Relaxed structures: Fm-3m Al(111) on P-1 HfZrO4(101) [baddeleyite (-101)]

15 cells of Al(111) on 3 of HfZrO4(101), with [01-1] along [1-1-1]; the film is strained by +2.8% and −0.6% in the plane and −0.7% along its normal. The learned potential PET-MAD placed the film on the substrate, for up to three pairs of terminations. DFT then relaxed up to 6 Å on each side of the interface, with the rest of the substrate held and the rest of the film rigid, and the same atoms of each slab alone.

The interface (Al90Hf30O120Zr30), relaxed in r2SCAN+rVV10:
270
Lattice="5.1945 6.738 0 -10.3862 6.738 0 0 0 46.08" pbc="T T F"
O -0.345 0.855 6.508
O -5.538 7.593 6.508
O -0.344 7.593 6.508
O -1.175 3.836 7.43
O -6.368 10.574 7.43
O -1.174 10.574 7.43
Zr -5.311 5.802 7.452
Zr -0.117 5.802 7.452
Zr -5.31 12.54 7.452
O -3.897 4.189 7.646
O 1.297 4.189 7.646
O -3.896 10.927 7.646
Zr 0.15 2.324 7.831
Zr -5.043 9.062 7.831
Zr 0.151 9.062 7.831
O -9.372 7.077 8.496
O -4.178 7.077 8.496
O 1.015 7.077 8.496
O -6.825 6.021 8.685
O -1.632 6.021 8.685
O 3.562 6.021 8.685
Hf -2.383 4.038 9.128
Hf 2.811 4.038 9.128
Hf -2.382 10.777 9.128
O -1.278 2.04 9.337
O -6.471 8.778 9.337
O -1.277 8.778 9.337
O -3.784 2.516 9.666
O 1.409 2.516 9.666
O -3.783 9.254 9.666
Hf -7.939 7.306 9.879
Hf -2.745 7.306 9.879
Hf 2.448 7.306 9.879
O -3.408 5.343 10.406
O 1.786 5.343 10.406
O -3.407 12.081 10.406
O -6.024 4.213 10.597
O -0.831 4.213 10.597
O -6.023 10.951 10.597
Zr -0.169 2.321 11.263
Zr -5.362 9.059 11.263
Zr -0.168 9.059 11.263
O -6.401 7.061 11.413
O -1.207 7.061 11.413
O 3.987 7.061 11.413
O -9.064 7.524 11.662
O -3.87 7.524 11.662
O 1.323 7.524 11.662
Zr -4.926 5.521 11.767
Zr 0.268 5.521 11.767
Zr -4.925 12.259 11.767
O -4.277 3.595 12.439
O 0.917 3.595 12.439
O -4.276 10.333 12.439
O -1.69 2.486 12.63
O -6.882 9.224 12.63
O -1.689 9.224 12.63
Hf -7.533 7.271 13.241
Hf -2.339 7.271 13.241
Hf 2.855 7.271 13.241
O -6.499 5.287 13.389
O -1.305 5.287 13.389
O 3.889 5.287 13.389
O -3.798 5.774 13.644
O 1.396 5.774 13.644
O -3.797 12.512 13.644
Hf -2.764 3.79 13.792
Hf 2.43 3.79 13.792
Hf -2.763 10.528 13.792
O -8.607 8.575 14.403
O -3.413 8.575 14.403
O 1.78 8.575 14.403
O -0.827 0.728 14.594
O -6.019 7.466 14.594
O -0.826 7.466 14.594
Zr -5.374 5.521 15.239
Zr -0.18 5.521 15.239
Zr -5.373 12.259 15.239
O -1.234 3.54 15.379
O -6.426 10.278 15.379
O -1.233 10.278 15.379
O -3.882 4.016 15.622
O 1.312 4.016 15.622
O -3.881 10.754 15.622
Zr 0.258 2.035 15.762
Zr -4.935 8.773 15.762
Zr 0.259 8.773 15.762
O -9.483 6.827 16.407
O -4.289 6.827 16.407
O 0.904 6.827 16.407
O -6.896 5.718 16.598
O -1.702 5.718 16.598
O 3.492 5.718 16.598
Hf -2.352 3.766 17.209
Hf 2.841 3.766 17.209
Hf -2.351 10.504 17.209
O -1.318 1.782 17.357
O -6.511 8.52 17.357
O -1.317 8.52 17.357
O 1.383 2.268 17.612
O -3.81 9.006 17.612
O 1.383 9.006 17.612
Hf -7.97 7.023 17.76
Hf -2.776 7.023 17.76
Hf 2.418 7.023 17.76
O -3.426 5.07 18.372
O 1.767 5.07 18.372
O -3.425 11.808 18.372
O -6.033 3.961 18.562
O -0.839 3.961 18.562
O -6.032 10.699 18.562
Zr -0.193 2.016 19.207
Zr -5.386 8.754 19.207
Zr -0.192 8.754 19.207
O -6.44 6.772 19.347
O -1.246 6.772 19.347
O 3.947 6.772 19.347
O -9.088 7.249 19.59
O -3.894 7.249 19.59
O 1.299 7.249 19.59
Zr -4.948 5.267 19.73
Zr 0.245 5.267 19.73
Zr -4.947 12.005 19.73
O -4.302 3.322 20.375
O 0.891 3.322 20.375
O -4.301 10.06 20.375
O -1.715 2.213 20.566
O -6.908 8.951 20.566
O -1.714 8.951 20.566
Hf -7.572 7.008 21.192
Hf -2.381 7.001 21.177
Hf 2.838 6.999 21.19
O -6.529 4.99 21.327
O -1.32 5.032 21.322
O 3.874 5.03 21.343
O -3.825 5.491 21.57
O 1.369 5.491 21.599
O -3.831 12.249 21.586
Hf -2.776 3.523 21.705
Hf 2.407 3.508 21.734
Hf -2.802 10.243 21.731
O -8.654 8.34 22.338
O -3.476 8.303 22.294
O 1.733 8.304 22.319
O -6.087 7.144 22.56
O -0.921 7.161 22.621
O 4.313 7.2 22.59
Zr -5.406 5.219 23.174
Zr -0.189 5.255 23.196
Zr -5.376 12.011 23.195
O -1.22 3.331 23.277
O -6.425 10.069 23.311
O -1.268 9.982 23.358
O -3.873 3.73 23.552
O -3.884 10.505 23.56
O 1.344 3.757 23.671
Zr -4.971 8.48 23.722
Zr 0.219 8.488 23.687
Zr 0.215 1.796 23.785
O -4.266 6.497 24.258
O 0.98 6.53 24.326
O -9.437 6.642 24.296
O -6.779 5.373 24.71
O -1.592 5.393 24.719
O 3.627 5.388 24.754
O -1.413 1.602 25.145
Hf -2.421 3.466 25.108
O -6.618 8.293 25.108
Hf -7.517 10.174 25.144
Hf -2.444 10.184 25.199
O -1.246 8.255 25.402
O -3.754 8.646 25.374
O 1.261 8.751 25.525
Hf -7.943 6.755 25.611
Hf 2.481 6.866 25.642
O 1.344 2.111 25.698
Hf -2.85 6.737 25.665
O -3.647 11.548 26.137
O -3.522 4.728 26.255
O 2.005 4.963 26.705
Al -0.112 8.42 26.859
Al 1.339 2.241 27.587
Al -4.297 11.321 27.799
Al -3.778 4.055 27.931
Al 0.619 5.623 27.903
Al 3.334 4.889 28.05
Al -1.086 3.357 28.112
Al -6.155 9.134 28.069
Al -1.331 10.702 28.109
Al -0.428 0.409 28.175
Al -5.055 6.595 28.168
Al -3.292 8.721 28.209
Al 2.187 7.986 28.339
Al -1.939 6.338 28.366
Al -7.76 6.773 28.421
Al 0.388 3.911 30.384
Al -2.41 4.402 30.415
Al -5.173 4.811 30.42
Al 2.105 6.105 30.376
Al -1.707 9.265 30.447
Al -7.274 10.196 30.423
Al -1.377 1.678 30.488
Al -7.971 5.171 30.496
Al -0.592 6.637 30.544
Al -3.482 7.087 30.514
Al -6.241 7.508 30.513
Al -9.021 7.967 30.49
Al 1.03 8.917 30.525
Al -4.536 9.783 30.451
Al -5.509 12.428 30.482
Al 0.119 2.292 32.751
Al -2.651 2.741 32.751
Al 1.85 4.538 32.751
Al -0.92 4.987 32.751
Al -3.689 5.436 32.751
Al -6.459 5.886 32.751
Al -9.229 6.335 32.751
Al 3.582 6.784 32.751
Al 0.812 7.233 32.751
Al -1.958 7.683 32.751
Al -4.728 8.132 32.751
Al -7.497 8.581 32.751
Al -0.226 9.929 32.751
Al -2.996 10.378 32.751
Al -5.766 10.827 32.751
Al -0.112 0.645 35.033
Al 1.619 2.891 35.033
Al -1.151 3.34 35.033
Al -3.92 3.789 35.033
Al 3.351 5.137 35.033
Al 0.581 5.586 35.033
Al -2.189 6.035 35.033
Al -4.959 6.485 35.033
Al -7.729 6.934 35.033
Al 2.312 7.832 35.033
Al -0.457 8.281 35.033
Al -3.227 8.731 35.033
Al -5.997 9.18 35.033
Al -1.496 10.977 35.033
Al -4.266 11.426 35.033
Al -1.367 1.71 37.309
Al 0.364 3.956 37.309
Al -2.406 4.406 37.309
Al -5.176 4.855 37.309
Al -7.945 5.304 37.309
Al 2.096 6.202 37.309
Al -0.674 6.652 37.309
Al -3.444 7.101 37.309
Al -6.214 7.55 37.309
Al -8.984 7.999 37.309
Al 1.057 8.898 37.309
Al -1.713 9.347 37.309
Al -4.482 9.796 37.309
Al -7.252 10.245 37.309
Al -5.521 12.491 37.309
Al 0.146 2.319 39.613
Al -2.624 2.768 39.613
Al 1.877 4.565 39.613
Al -0.893 5.014 39.613
Al -3.663 5.463 39.613
Al -6.433 5.912 39.613
Al -9.202 6.362 39.613
Al 3.609 6.811 39.613
Al 0.839 7.26 39.613
Al -1.931 7.709 39.613
Al -4.701 8.158 39.613
Al -7.471 8.607 39.613
Al -0.2 9.955 39.613
Al -2.969 10.404 39.613
Al -5.739 10.854 39.613

The strained slab of Fm-3m Al(111) alone (Al90), relaxed in r2SCAN+rVV10:
90
Lattice="5.1945 6.738 0 -10.3862 6.738 0 0 0 25.6" pbc="T T F"
Al -0.106 0.591 7.045
Al 1.626 2.837 7.045
Al -1.144 3.286 7.045
Al -3.914 3.735 7.045
Al 3.357 5.083 7.045
Al 0.587 5.532 7.045
Al -2.183 5.981 7.045
Al -4.953 6.43 7.045
Al -7.722 6.88 7.045
Al 2.319 7.778 7.045
Al -0.451 8.227 7.045
Al -3.221 8.676 7.045
Al -5.991 9.126 7.045
Al -1.489 10.922 7.045
Al -4.259 11.372 7.045
Al -1.365 1.646 9.389
Al 0.367 3.892 9.389
Al -2.403 4.341 9.389
Al -5.173 4.79 9.389
Al -7.943 5.239 9.389
Al 2.099 6.138 9.389
Al -0.671 6.587 9.389
Al -3.441 7.036 9.389
Al -6.211 7.485 9.389
Al -8.981 7.935 9.389
Al 1.06 8.833 9.389
Al -1.71 9.282 9.389
Al -4.48 9.731 9.389
Al -7.249 10.181 9.389
Al -5.518 12.427 9.389
Al 0.142 2.26 11.659
Al -2.628 2.709 11.659
Al 1.874 4.506 11.659
Al -0.896 4.955 11.659
Al -3.666 5.405 11.659
Al -6.436 5.854 11.659
Al -9.206 6.303 11.659
Al 3.605 6.752 11.659
Al 0.836 7.201 11.659
Al -1.934 7.651 11.659
Al -4.704 8.1 11.659
Al -7.474 8.549 11.659
Al -0.203 9.897 11.659
Al -2.973 10.346 11.659
Al -5.742 10.795 11.659
Al -0.089 0.613 13.941
Al 1.643 2.859 13.941
Al -1.127 3.308 13.941
Al -3.897 3.757 13.941
Al 3.374 5.105 13.941
Al 0.604 5.554 13.941
Al -2.165 6.003 13.941
Al -4.935 6.453 13.941
Al -7.705 6.902 13.941
Al 2.336 7.8 13.941
Al -0.434 8.249 13.941
Al -3.204 8.699 13.941
Al -5.974 9.148 13.941
Al -1.472 10.945 13.941
Al -4.242 11.394 13.941
Al -1.344 1.679 16.217
Al 0.388 3.925 16.217
Al -2.382 4.374 16.217
Al -5.152 4.823 16.217
Al -7.922 5.272 16.217
Al 2.119 6.17 16.217
Al -0.651 6.62 16.217
Al -3.421 7.069 16.217
Al -6.19 7.518 16.217
Al -8.96 7.967 16.217
Al 1.081 8.866 16.217
Al -1.689 9.315 16.217
Al -4.459 9.764 16.217
Al -7.229 10.213 16.217
Al -5.497 12.459 16.217
Al 0.169 2.287 18.521
Al -2.601 2.736 18.521
Al 1.901 4.533 18.521
Al -0.869 4.982 18.521
Al -3.639 5.431 18.521
Al -6.409 5.88 18.521
Al -9.179 6.33 18.521
Al 3.632 6.779 18.521
Al 0.862 7.228 18.521
Al -1.908 7.677 18.521
Al -4.677 8.126 18.521
Al -7.447 8.576 18.521
Al -0.176 9.923 18.521
Al -2.946 10.372 18.521
Al -5.716 10.822 18.521

The interface (Al90Hf30O120Zr30), relaxed in r2SCAN+rVV10:
270
Lattice="5.1945 6.738 0 -10.3862 6.738 0 0 0 48" pbc="T T F"
O -7.329 5.844 7.407
O -2.135 5.844 7.407
O 3.058 5.844 7.407
O -1.327 2.094 8.308
Hf -2.377 4.057 8.334
Hf 2.816 4.057 8.334
O -6.519 8.832 8.308
O -1.326 8.832 8.308
Hf -2.376 10.795 8.334
O 1.419 2.438 8.514
O -3.773 9.175 8.514
O 1.42 9.175 8.514
Hf -7.828 7.317 8.716
Hf -2.634 7.317 8.716
Hf 2.559 7.317 8.716
O -3.531 5.322 9.347
O 1.662 5.322 9.347
O -3.53 12.06 9.347
O -6.083 4.267 9.576
O -0.89 4.267 9.576
O -6.082 11.005 9.576
Zr -0.111 2.293 10.01
Zr -5.304 9.031 10.01
Zr -0.111 9.031 10.01
O -6.432 7.034 10.22
O -1.239 7.034 10.22
O 3.955 7.034 10.22
O -9.07 7.502 10.537
O -3.877 7.502 10.537
O 1.317 7.502 10.537
Zr -4.938 5.556 10.761
Zr 0.256 5.556 10.761
Zr -4.937 12.294 10.761
O -4.268 3.598 11.296
O 0.926 3.598 11.296
O -4.267 10.336 11.296
O -1.669 2.464 11.5
O -6.861 9.202 11.5
O -1.668 9.202 11.5
Hf -7.532 7.306 12.126
Hf -2.338 7.306 12.126
Hf 2.855 7.306 12.126
O -6.511 5.305 12.289
O -1.318 5.305 12.289
O 3.876 5.305 12.289
O -3.805 5.781 12.553
O 1.389 5.781 12.553
O -3.804 12.519 12.553
Hf -2.759 3.766 12.659
Hf 2.434 3.766 12.659
Hf -2.759 10.504 12.659
O -8.607 8.575 13.3
O -3.413 8.575 13.3
O 1.78 8.575 13.3
O -0.827 0.728 13.491
O -6.019 7.466 13.491
O -0.826 7.466 13.491
Zr -5.374 5.521 14.136
Zr -0.18 5.521 14.136
Zr -5.373 12.259 14.136
O -1.234 3.54 14.276
O -6.426 10.278 14.276
O -1.233 10.278 14.276
O -3.882 4.016 14.519
O 1.312 4.016 14.519
O -3.881 10.754 14.519
Zr 0.258 2.035 14.659
Zr -4.935 8.773 14.659
Zr 0.259 8.773 14.659
O -9.483 6.827 15.304
O -4.289 6.827 15.304
O 0.904 6.827 15.304
O -6.896 5.718 15.495
O -1.702 5.718 15.495
O 3.492 5.718 15.495
Hf -2.352 3.766 16.106
Hf 2.841 3.766 16.106
Hf -2.351 10.504 16.106
O -1.318 1.782 16.254
O -6.511 8.52 16.254
O -1.317 8.52 16.254
O 1.383 2.268 16.509
O -3.81 9.006 16.509
O 1.383 9.006 16.509
Hf -7.97 7.023 16.657
Hf -2.776 7.023 16.657
Hf 2.418 7.023 16.657
O -3.426 5.07 17.268
O 1.767 5.07 17.268
O -3.425 11.808 17.268
O -6.033 3.961 17.459
O -0.839 3.961 17.459
O -6.032 10.699 17.459
Zr -0.193 2.016 18.105
Zr -5.386 8.754 18.105
Zr -0.192 8.754 18.105
O -6.44 6.772 18.244
O -1.246 6.772 18.244
O 3.947 6.772 18.244
O -9.088 7.249 18.487
O -3.894 7.249 18.487
O 1.299 7.249 18.487
Zr -4.948 5.267 18.627
Zr 0.245 5.267 18.627
Zr -4.947 12.005 18.627
O -4.302 3.322 19.272
O 0.891 3.322 19.272
O -4.301 10.06 19.272
O -1.715 2.213 19.463
O -6.908 8.951 19.463
O -1.714 8.951 19.463
Hf -7.558 6.998 20.074
Hf -2.365 6.998 20.074
Hf 2.829 6.998 20.074
O -6.524 5.015 20.222
O -1.33 5.015 20.222
O 3.863 5.015 20.222
O -3.823 5.501 20.477
O 1.37 5.501 20.477
O -3.822 12.239 20.477
Hf -2.789 3.517 20.625
Hf 2.404 3.517 20.625
Hf -2.788 10.255 20.625
O -8.632 8.303 21.237
O -3.439 8.303 21.237
O 1.755 8.303 21.237
O -6.045 7.194 21.427
O -0.851 7.194 21.427
O 4.342 7.194 21.427
Zr -5.4 5.259 22.087
Zr -0.199 5.259 22.082
Zr -5.382 11.993 22.081
O -1.261 3.283 22.215
O -6.446 9.999 22.205
O -1.269 10.03 22.226
O -3.921 3.749 22.443
O 1.281 3.727 22.458
O -3.911 10.468 22.48
Zr 0.23 1.75 22.596
Zr -4.964 8.485 22.594
Zr 0.224 8.501 22.574
O -9.474 6.574 23.235
O -4.308 6.575 23.238
O 0.905 6.574 23.206
O -6.899 5.427 23.499
O -1.714 5.44 23.472
O 3.521 5.399 23.474
Hf -2.401 3.506 24.037
Hf -7.583 10.225 24.04
O -1.389 8.287 24.141
Hf -2.397 10.244 24.065
O -1.374 1.578 24.168
O -6.564 8.287 24.181
O 1.302 8.765 24.439
O 1.304 1.996 24.518
O -3.889 8.729 24.533
Hf 2.43 6.746 24.62
Hf -2.785 6.74 24.66
Hf -7.967 6.755 24.685
O 1.657 4.78 25.112
O -3.56 4.807 25.17
O -3.537 11.582 25.204
O -1.047 3.667 25.554
O -1.057 10.343 25.609
O -6.259 10.351 25.612
Zr -0.215 1.769 26.027
O -6.335 6.522 26.035
O 4.055 6.575 26.01
Zr -5.373 8.431 26.037
Zr -0.167 8.383 25.968
O -1.24 6.562 26.061
O 1.271 6.955 26.291
Zr -5.028 4.963 26.527
Zr 0.207 5.108 26.471
Zr -5.048 11.762 26.517
O -3.831 6.975 26.562
O -9.022 7.111 26.573
O -4.331 2.912 27.211
O -4.394 9.809 27.21
O 0.73 3.21 27.268
Al -3.274 6.915 28.341
Al -8.771 7.328 28.397
Al 1.255 8.931 28.84
Al 0.61 3.502 29.047
Al -4.267 9.546 28.979
Al -1.248 1.397 29.128
Al 2.211 5.962 29.125
Al -2.127 4.346 29.196
Al -7.619 4.998 29.209
Al -0.461 6.491 29.202
Al -6.109 7.395 29.169
Al -1.584 9.006 29.188
Al -7.048 9.991 29.239
Al -4.885 4.873 29.401
Al -5.367 12.227 29.368
Al 0.355 2.069 31.428
Al -4.471 7.932 31.444
Al 0.024 9.7 31.447
Al -2.425 2.552 31.467
Al 2.075 4.324 31.476
Al -0.654 4.77 31.479
Al -6.247 5.704 31.536
Al -8.987 6.132 31.505
Al 3.781 6.589 31.513
Al 1.052 7.029 31.477
Al -1.722 7.469 31.506
Al -7.266 8.382 31.509
Al -2.768 10.159 31.492
Al -5.516 10.583 31.518
Al -3.402 5.268 31.555
Al 0.13 0.464 33.772
Al 1.862 2.71 33.772
Al -0.908 3.159 33.772
Al -3.678 3.609 33.772
Al 3.594 4.956 33.772
Al 0.824 5.405 33.772
Al -1.946 5.855 33.772
Al -4.716 6.304 33.772
Al -7.486 6.753 33.772
Al 2.555 7.652 33.772
Al -0.215 8.101 33.772
Al -2.984 8.55 33.772
Al -5.754 8.999 33.772
Al -1.253 10.796 33.772
Al -4.023 11.245 33.772
Al -1.139 1.512 36.053
Al 0.593 3.758 36.053
Al -2.177 4.208 36.053
Al -4.947 4.657 36.053
Al -7.717 5.106 36.053
Al 2.324 6.004 36.053
Al -0.446 6.454 36.053
Al -3.216 6.903 36.053
Al -5.985 7.352 36.053
Al -8.755 7.801 36.053
Al 1.286 8.7 36.053
Al -1.484 9.149 36.053
Al -4.254 9.598 36.053
Al -7.024 10.047 36.053
Al -5.292 12.293 36.053
Al 0.376 2.129 38.33
Al -2.394 2.578 38.33
Al 2.107 4.375 38.33
Al -0.663 4.824 38.33
Al -3.432 5.273 38.33
Al -6.202 5.722 38.33
Al -8.972 6.171 38.33
Al 3.839 6.621 38.33
Al 1.069 7.07 38.33
Al -1.701 7.519 38.33
Al -4.471 7.968 38.33
Al -7.241 8.417 38.33
Al 0.031 9.765 38.33
Al -2.739 10.214 38.33
Al -5.509 10.663 38.33
Al 0.157 0.491 40.633
Al 1.889 2.737 40.633
Al -0.881 3.186 40.633
Al -3.651 3.635 40.633
Al 3.62 4.983 40.633
Al 0.85 5.432 40.633
Al -1.919 5.881 40.633
Al -4.689 6.33 40.633
Al -7.459 6.78 40.633
Al 2.582 7.678 40.633
Al -0.188 8.127 40.633
Al -2.958 8.576 40.633
Al -5.728 9.026 40.633
Al -1.226 10.822 40.633
Al -3.996 11.272 40.633
